Relaxed structures from a DFT study of P on Cu's site in Cu (Fm-3m)

They can include metastable forms and reference structures, such as a clean host or a free molecule. Learned potentials proposed many of the starting structures, and made any amorphous part.

A periodic cell (Cu107P), relaxed in PBEsol:
108
Lattice="0 0 10.6901 10.6901 0 0 0 10.6901 0" pbc="T T T"
Cu 1.779 0.003 1.791
Cu 5.344 0.003 1.777
Cu 8.904 0.003 1.775
Cu 3.563 1.786 1.779
Cu 7.124 1.781 1.775
Cu 10.686 1.787 1.779
Cu 1.78 3.569 1.78
Cu 5.341 3.564 1.779
Cu 8.908 3.565 1.779
Cu 0 5.349 1.78
Cu 3.559 5.349 1.78
Cu 7.125 5.348 1.791
Cu 1.78 7.128 1.78
Cu 5.342 7.132 1.78
Cu 8.908 7.132 1.779
Cu 3.563 8.91 1.78
Cu 7.124 8.914 1.775
Cu 10.687 8.91 1.78
Cu 3.562 0.003 3.559
Cu 7.125 0.003 3.586
Cu 10.687 0.003 3.559
Cu 1.779 1.787 3.562
Cu 5.342 1.786 3.558
Cu 8.908 1.786 3.558
Cu 0.001 3.569 3.562
Cu 3.559 3.569 3.562
Cu 7.125 3.565 3.558
Cu 1.78 5.348 3.562
Cu 5.341 5.348 3.562
Cu 8.908 5.349 3.562
Cu 0.001 7.128 3.562
Cu 3.559 7.128 3.563
Cu 7.125 7.132 3.559
Cu 1.78 8.91 3.562
Cu 5.342 8.91 3.558
Cu 8.908 8.911 3.557
Cu 1.779 0.003 5.341
Cu 5.33 0.003 5.341
Cu 8.919 0.004 5.341
Cu 0 1.787 5.341
Cu 3.559 1.787 5.341
Cu 7.125 1.797 5.341
Cu 1.779 3.569 5.341
Cu 5.341 3.569 5.341
Cu 8.908 3.569 5.341
Cu 0 5.348 5.341
Cu 3.559 5.348 5.342
Cu 7.125 5.349 5.341
Cu 1.779 7.128 5.342
Cu 5.341 7.128 5.342
Cu 8.908 7.128 5.341
Cu 0 8.91 5.341
Cu 3.559 8.91 5.342
Cu 7.125 8.899 5.341
Cu 3.562 0.004 7.124
Cu 7.124 0.003 7.096
Cu 10.687 0.004 7.124
Cu 1.779 1.787 7.121
Cu 5.341 1.787 7.125
Cu 8.908 1.787 7.125
Cu 0 3.569 7.12
Cu 3.559 3.57 7.12
Cu 7.124 3.566 7.124
Cu 1.779 5.349 7.121
Cu 5.341 5.349 7.121
Cu 8.908 5.348 7.121
Cu 0 7.127 7.121
Cu 3.559 7.128 7.12
Cu 7.125 7.131 7.124
Cu 1.779 8.91 7.121
Cu 5.342 8.911 7.125
Cu 8.908 8.911 7.125
Cu 1.779 0.003 8.892
Cu 5.344 0.003 8.906
Cu 8.904 0.003 8.907
Cu 3.563 1.787 8.903
Cu 7.124 1.783 8.907
Cu 10.686 1.786 8.903
Cu 1.779 3.569 8.903
Cu 5.341 3.565 8.903
Cu 8.907 3.565 8.903
Cu 0 5.348 8.903
Cu 3.559 5.348 8.903
Cu 7.124 5.348 8.892
Cu 1.78 7.128 8.903
Cu 5.342 7.132 8.903
Cu 8.908 7.132 8.903
Cu 3.563 8.91 8.904
Cu 7.125 8.913 8.907
Cu 10.686 8.91 8.903
Cu 0.024 0.003 10.686
Cu 3.534 0.003 10.687
P 7.124 0.004 10.686
Cu 1.779 1.797 10.687
Cu 5.344 1.782 10.686
Cu 8.904 1.784 10.686
Cu 3.562 3.566 10.687
Cu 7.124 3.593 10.686
Cu 10.687 3.566 10.686
Cu 1.78 5.348 10.687
Cu 5.33 5.348 10.687
Cu 8.919 5.348 10.687
Cu 3.562 7.131 10.687
Cu 7.124 7.103 10.686
Cu 10.687 7.131 10.687
Cu 1.779 8.899 10.687
Cu 5.345 8.913 10.687
Cu 8.906 8.911 10.687
